Relaxed structures from a DFT study of the reaction H* + H* → H2(g) (recombinative desorption) at the two atoms of one dimer (Si-H and Si-H) on otherwise clean Si0.25Ge0.75(001)-2×1, strained to the lattice of Si (−3.0%)

They can include metastable forms and reference structures, such as a clean host or a free molecule. Learned potentials proposed many of the starting structures, and made any amorphous part.

A slab (Ge83H34Si29), relaxed in r2SCAN+rVV10 with the first 64 atoms held:
146
Lattice="15.3748 0 0 0 15.3748 0 0 0 22.5" pbc="T T F"
H 1.922 0.773 6
H 5.766 0.773 6
H 9.609 0.773 6
H 13.453 0.773 6
H 1.922 3.07 6
H 5.766 3.07 6
H 9.609 3.07 6
H 13.453 3.07 6
H 1.922 4.617 6
H 9.609 4.617 6
H 13.453 4.617 6
H 5.766 4.654 6.033
H 1.922 6.914 6
H 5.766 6.877 6.033
H 9.609 6.914 6
H 13.453 6.914 6
H 1.922 8.461 6
H 5.766 8.461 6
H 9.609 8.461 6
H 13.453 8.498 6.033
H 13.453 10.72 6.033
H 1.922 10.758 6
H 5.766 10.758 6
H 9.609 10.758 6
H 1.922 12.342 6.033
H 5.766 12.342 6.033
H 9.609 12.305 6
H 13.453 12.305 6
H 1.922 14.564 6.033
H 5.766 14.564 6.033
H 9.609 14.601 6
H 13.453 14.601 6
Ge 1.922 1.922 7.026
Ge 5.766 1.922 7.026
Ge 9.609 1.922 7.026
Ge 13.453 1.922 7.026
Ge 1.922 5.766 7.026
Si 5.766 5.766 7.026
Ge 9.609 5.766 7.026
Ge 13.453 5.766 7.026
Ge 1.922 9.609 7.026
Ge 5.766 9.609 7.026
Ge 9.609 9.609 7.026
Si 13.453 9.609 7.026
Si 1.922 13.453 7.026
Si 5.766 13.453 7.026
Ge 9.609 13.453 7.026
Ge 13.453 13.453 7.026
Ge 0 1.922 8.456
Ge 3.844 1.922 8.456
Si 7.687 1.922 8.456
Ge 11.531 1.922 8.456
Ge 0 5.766 8.456
Si 3.844 5.766 8.456
Ge 7.687 5.766 8.456
Ge 11.531 5.766 8.456
Ge 0 9.609 8.456
Ge 3.844 9.609 8.456
Ge 7.687 9.609 8.456
Si 11.531 9.609 8.456
Ge 0 13.453 8.456
Ge 3.844 13.453 8.456
Si 7.687 13.453 8.456
Ge 11.531 13.453 8.456
Si 7.665 0.002 9.797
Si 11.553 11.506 9.82
Ge 3.864 0 9.907
Ge 11.608 0.001 9.913
Si 15.35 0.003 9.871
Ge 7.625 3.817 9.881
Ge 11.542 3.842 9.903
Ge 15.306 3.844 9.898
Ge 3.867 3.876 9.869
Ge 0.027 7.687 9.908
Ge 3.873 7.658 9.886
Ge 7.672 7.684 9.895
Ge 11.588 7.71 9.869
Ge 3.834 11.529 9.901
Si 15.359 11.53 9.861
Ge 7.653 11.559 9.88
Ge 1.902 3.864 11.235
Si 1.875 11.502 11.208
Ge 9.649 11.521 11.223
Ge 9.576 15.336 11.193
Si 1.888 15.362 11.187
Ge 9.574 3.836 11.262
Si 1.957 7.723 11.257
Ge 9.64 7.71 11.255
Ge 13.435 11.54 11.295
Ge 5.83 0 11.356
Si 13.518 0.027 11.364
Ge 13.42 3.811 11.435
Ge 5.737 3.855 11.421
Ge 5.782 7.681 11.405
Ge 13.484 7.681 11.39
Ge 5.746 11.545 11.4
Ge 1.91 1.883 12.598
Si 1.925 9.63 12.578
Si 9.59 9.619 12.612
Ge 1.927 13.441 12.57
Si 9.582 13.444 12.594
Ge 9.57 1.877 12.657
Ge 1.921 5.811 12.66
Ge 9.594 5.768 12.67
Si 13.446 1.871 12.828
Ge 13.469 9.638 12.825
Ge 13.452 13.477 12.792
Ge 5.728 1.907 12.879
Ge 5.803 5.775 12.92
Ge 13.513 5.764 12.896
Ge 5.788 9.616 12.872
Ge 5.784 13.471 12.889
Ge 11.42 13.628 14.148
Si 3.717 1.777 14.175
Ge 11.482 1.769 14.203
Ge 0.022 2.045 14.196
Ge 11.491 5.83 14.242
Ge 3.738 9.514 14.171
Ge 11.431 9.578 14.152
Ge 0.116 9.691 14.174
Ge 7.825 9.694 14.204
Ge 0.065 13.293 14.203
Si 7.82 13.354 14.154
Si 3.753 13.633 14.156
Ge 7.712 2.01 14.31
Si 0.102 5.648 14.254
Ge 7.808 5.711 14.307
Ge 3.79 5.911 14.286
Ge 2.86 3.82 15.028
Si 0.992 7.647 14.951
Ge 2.876 11.605 14.997
Ge 10.454 11.605 15.021
Ge 0.975 15.367 15.027
Si 8.685 15.351 14.967
Ge 10.54 3.799 15.097
Si 8.373 7.729 15.448
Si 10.761 7.724 15.474
Si 8.169 11.583 15.707
Ge 3.355 0.007 15.815
Ge 0.491 3.849 15.858
Ge 8.186 3.847 15.948
Ge 3.239 7.75 15.884
Ge 0.529 11.495 15.877
Ge 10.962 15.362 15.874
H 7.86 7.777 16.849
H 11.361 7.77 16.837

A slab (Ge83H34Si29), relaxed in r2SCAN+rVV10 with the first 64 atoms held:
146
Lattice="15.3748 0 0 0 15.3748 0 0 0 22.5" pbc="T T F"
H 1.922 0.773 6
H 5.766 0.773 6
H 9.609 0.773 6
H 13.453 0.773 6
H 1.922 3.07 6
H 5.766 3.07 6
H 9.609 3.07 6
H 13.453 3.07 6
H 1.922 4.617 6
H 9.609 4.617 6
H 13.453 4.617 6
H 5.766 4.654 6.033
H 1.922 6.914 6
H 5.766 6.877 6.033
H 9.609 6.914 6
H 13.453 6.914 6
H 1.922 8.461 6
H 5.766 8.461 6
H 9.609 8.461 6
H 13.453 8.498 6.033
H 13.453 10.72 6.033
H 1.922 10.758 6
H 5.766 10.758 6
H 9.609 10.758 6
H 1.922 12.342 6.033
H 5.766 12.342 6.033
H 9.609 12.305 6
H 13.453 12.305 6
H 1.922 14.564 6.033
H 5.766 14.564 6.033
H 9.609 14.601 6
H 13.453 14.601 6
Ge 1.922 1.922 7.026
Ge 5.766 1.922 7.026
Ge 9.609 1.922 7.026
Ge 13.453 1.922 7.026
Ge 1.922 5.766 7.026
Si 5.766 5.766 7.026
Ge 9.609 5.766 7.026
Ge 13.453 5.766 7.026
Ge 1.922 9.609 7.026
Ge 5.766 9.609 7.026
Ge 9.609 9.609 7.026
Si 13.453 9.609 7.026
Si 1.922 13.453 7.026
Si 5.766 13.453 7.026
Ge 9.609 13.453 7.026
Ge 13.453 13.453 7.026
Ge 0 1.922 8.456
Ge 3.844 1.922 8.456
Si 7.687 1.922 8.456
Ge 11.531 1.922 8.456
Ge 0 5.766 8.456
Si 3.844 5.766 8.456
Ge 7.687 5.766 8.456
Ge 11.531 5.766 8.456
Ge 0 9.609 8.456
Ge 3.844 9.609 8.456
Ge 7.687 9.609 8.456
Si 11.531 9.609 8.456
Ge 0 13.453 8.456
Ge 3.844 13.453 8.456
Si 7.687 13.453 8.456
Ge 11.531 13.453 8.456
Si 7.637 0.001 9.813
Si 11.577 11.507 9.827
Si 15.371 11.529 9.847
Ge 3.828 0 9.904
Ge 11.564 0.002 9.915
Si 15.321 0.003 9.879
Ge 7.676 3.816 9.867
Ge 11.603 3.847 9.907
Ge 15.353 3.844 9.9
Ge 3.914 3.871 9.867
Ge 3.832 7.657 9.876
Ge 7.648 7.685 9.898
Ge 11.562 7.713 9.869
Ge 15.358 7.687 9.916
Ge 3.851 11.531 9.907
Ge 7.675 11.558 9.866
Ge 1.961 3.855 11.236
Ge 9.627 3.855 11.242
Si 1.879 11.5 11.194
Ge 9.663 11.527 11.215
Ge 9.538 15.341 11.225
Si 1.858 15.355 11.198
Si 1.92 7.715 11.251
Ge 9.609 7.721 11.258
Ge 13.476 11.531 11.3
Si 13.469 0.034 11.36
Ge 5.803 3.836 11.406
Ge 5.735 7.676 11.388
Ge 13.439 7.685 11.41
Ge 5.786 11.548 11.39
Ge 5.78 15.365 11.361
Ge 13.489 3.832 11.453
Ge 1.918 1.876 12.609
Si 1.922 9.629 12.557
Si 9.649 9.633 12.612
Ge 1.923 13.425 12.572
Si 9.586 13.427 12.612
Ge 9.589 1.918 12.653
Ge 1.928 5.802 12.654
Ge 9.677 5.776 12.659
Si 13.451 1.878 12.829
Ge 5.755 9.609 12.848
Ge 13.454 13.48 12.778
Ge 5.732 1.903 12.885
Ge 5.774 5.765 12.888
Ge 13.485 5.777 12.936
Ge 13.437 9.646 12.852
Ge 5.783 13.46 12.897
Ge 0.115 9.49 14.148
Ge 11.437 13.326 14.147
Ge 0.03 1.808 14.2
Si 3.733 2.014 14.194
Ge 11.502 2.056 14.219
Ge 7.796 5.815 14.236
Si 0.113 5.941 14.233
Ge 7.802 9.602 14.159
Ge 11.41 9.685 14.2
Ge 3.715 9.753 14.161
Si 3.744 13.322 14.156
Ge 0.054 13.606 14.208
Si 7.814 13.553 14.18
Ge 7.734 1.764 14.284
Ge 3.791 5.591 14.294
Ge 11.467 5.709 14.296
Ge 10.534 -0.001 15.005
Ge 0.951 3.876 15.026
Ge 2.828 7.668 15.038
Ge 1.003 11.562 15.033
Si 8.756 11.599 14.967
Ge 2.867 15.354 14.99
Ge 8.731 3.784 15.152
Si 10.89 7.719 15.432
Si 8.504 7.73 15.462
Si 0.532 7.709 15.741
Si 8.244 15.285 15.745
Ge 11.017 11.538 15.84
Ge 3.374 11.578 15.837
Ge 0.518 0.021 15.885
Ge 3.308 3.736 15.877
Ge 11.121 3.844 15.922
H 7.903 7.773 16.825
H 11.404 7.777 16.832

A slab (Ge83H34Si29), relaxed in r2SCAN+rVV10 with the first 64 atoms held:
146
Lattice="15.3748 0 0 0 15.3748 0 0 0 25" pbc="T T F"
H 1.922 0.773 6
H 5.766 0.773 6
H 9.609 0.773 6
H 13.453 0.773 6
H 1.922 3.07 6
H 5.766 3.07 6
H 9.609 3.07 6
H 13.453 3.07 6
H 1.922 4.617 6
H 9.609 4.617 6
H 13.453 4.617 6
H 5.766 4.654 6.033
H 1.922 6.914 6
H 5.766 6.877 6.033
H 9.609 6.914 6
H 13.453 6.914 6
H 1.922 8.461 6
H 5.766 8.461 6
H 9.609 8.461 6
H 13.453 8.498 6.033
H 13.453 10.72 6.033
H 1.922 10.758 6
H 5.766 10.758 6
H 9.609 10.758 6
H 1.922 12.342 6.033
H 5.766 12.342 6.033
H 9.609 12.305 6
H 13.453 12.305 6
H 1.922 14.564 6.033
H 5.766 14.564 6.033
H 9.609 14.601 6
H 13.453 14.601 6
Ge 1.922 1.922 7.026
Ge 5.766 1.922 7.026
Ge 9.609 1.922 7.026
Ge 13.453 1.922 7.026
Ge 1.922 5.766 7.026
Si 5.766 5.766 7.026
Ge 9.609 5.766 7.026
Ge 13.453 5.766 7.026
Ge 1.922 9.609 7.026
Ge 5.766 9.609 7.026
Ge 9.609 9.609 7.026
Si 13.453 9.609 7.026
Si 1.922 13.453 7.026
Si 5.766 13.453 7.026
Ge 9.609 13.453 7.026
Ge 13.453 13.453 7.026
Ge 0 1.922 8.456
Ge 3.844 1.922 8.456
Si 7.687 1.922 8.456
Ge 11.531 1.922 8.456
Ge 0 5.766 8.456
Si 3.844 5.766 8.456
Ge 7.687 5.766 8.456
Ge 11.531 5.766 8.456
Ge 0 9.609 8.456
Ge 3.844 9.609 8.456
Ge 7.687 9.609 8.456
Si 11.531 9.609 8.456
Ge 0 13.453 8.456
Ge 3.844 13.453 8.456
Si 7.687 13.453 8.456
Ge 11.531 13.453 8.456
Si 7.666 0.002 9.798
Si 11.554 11.507 9.819
Ge 3.865 0 9.908
Ge 11.61 0.001 9.913
Si 15.352 0.003 9.871
Ge 7.622 3.817 9.881
Ge 11.537 3.842 9.905
Ge 15.302 3.844 9.898
Ge 3.864 3.877 9.869
Ge 0.028 7.687 9.909
Ge 3.875 7.658 9.886
Ge 7.674 7.684 9.894
Ge 11.591 7.71 9.869
Ge 3.835 11.529 9.902
Si 15.358 11.53 9.861
Ge 7.653 11.558 9.88
Ge 1.899 3.865 11.234
Si 1.874 11.506 11.207
Ge 9.65 11.512 11.221
Ge 9.579 15.331 11.193
Si 1.889 15.362 11.189
Ge 9.569 3.83 11.266
Si 1.96 7.722 11.255
Ge 9.643 7.706 11.253
Ge 13.434 11.541 11.295
Ge 5.832 0.001 11.357
Si 13.521 0.027 11.365
Ge 13.417 3.81 11.436
Ge 5.734 3.856 11.421
Ge 5.785 7.682 11.405
Ge 13.486 7.681 11.391
Ge 5.746 11.547 11.401
Ge 1.908 1.885 12.594
Si 1.924 9.631 12.572
Si 9.59 9.614 12.613
Ge 1.925 13.441 12.574
Si 9.584 13.435 12.587
Ge 9.566 1.869 12.662
Ge 1.922 5.811 12.66
Ge 9.591 5.766 12.669
Si 13.445 1.871 12.829
Ge 13.467 9.638 12.825
Ge 13.451 13.478 12.793
Ge 5.724 1.909 12.88
Ge 5.802 5.776 12.92
Ge 13.512 5.762 12.897
Ge 5.789 9.618 12.872
Ge 5.785 13.473 12.89
Si 7.825 13.361 14.145
Ge 11.419 13.632 14.146
Si 3.713 1.779 14.172
Ge 11.481 1.771 14.204
Ge 0.023 2.04 14.193
Ge 11.49 5.832 14.242
Ge 3.738 9.517 14.165
Ge 11.429 9.577 14.152
Ge 0.116 9.686 14.168
Ge 7.825 9.698 14.205
Ge 0.061 13.288 14.208
Si 3.755 13.641 14.158
Ge 7.703 2.015 14.319
Si 0.101 5.641 14.255
Ge 7.806 5.719 14.308
Ge 3.791 5.914 14.289
Si 0.989 7.641 14.948
Ge 2.864 3.824 15.029
Ge 2.876 11.609 14.987
Ge 10.455 11.607 15.013
Ge 0.972 15.361 15.029
Si 8.681 15.361 14.966
Ge 10.535 3.801 15.089
Si 8.372 7.734 15.451
Si 10.76 7.725 15.477
Si 8.173 11.592 15.701
Ge 3.351 0.012 15.815
Ge 0.497 3.842 15.855
Ge 8.185 3.855 15.948
Ge 3.236 7.755 15.88
Ge 0.533 11.485 15.877
Ge 10.956 15.364 15.872
H 11.363 7.772 16.838
H 7.858 7.785 16.852
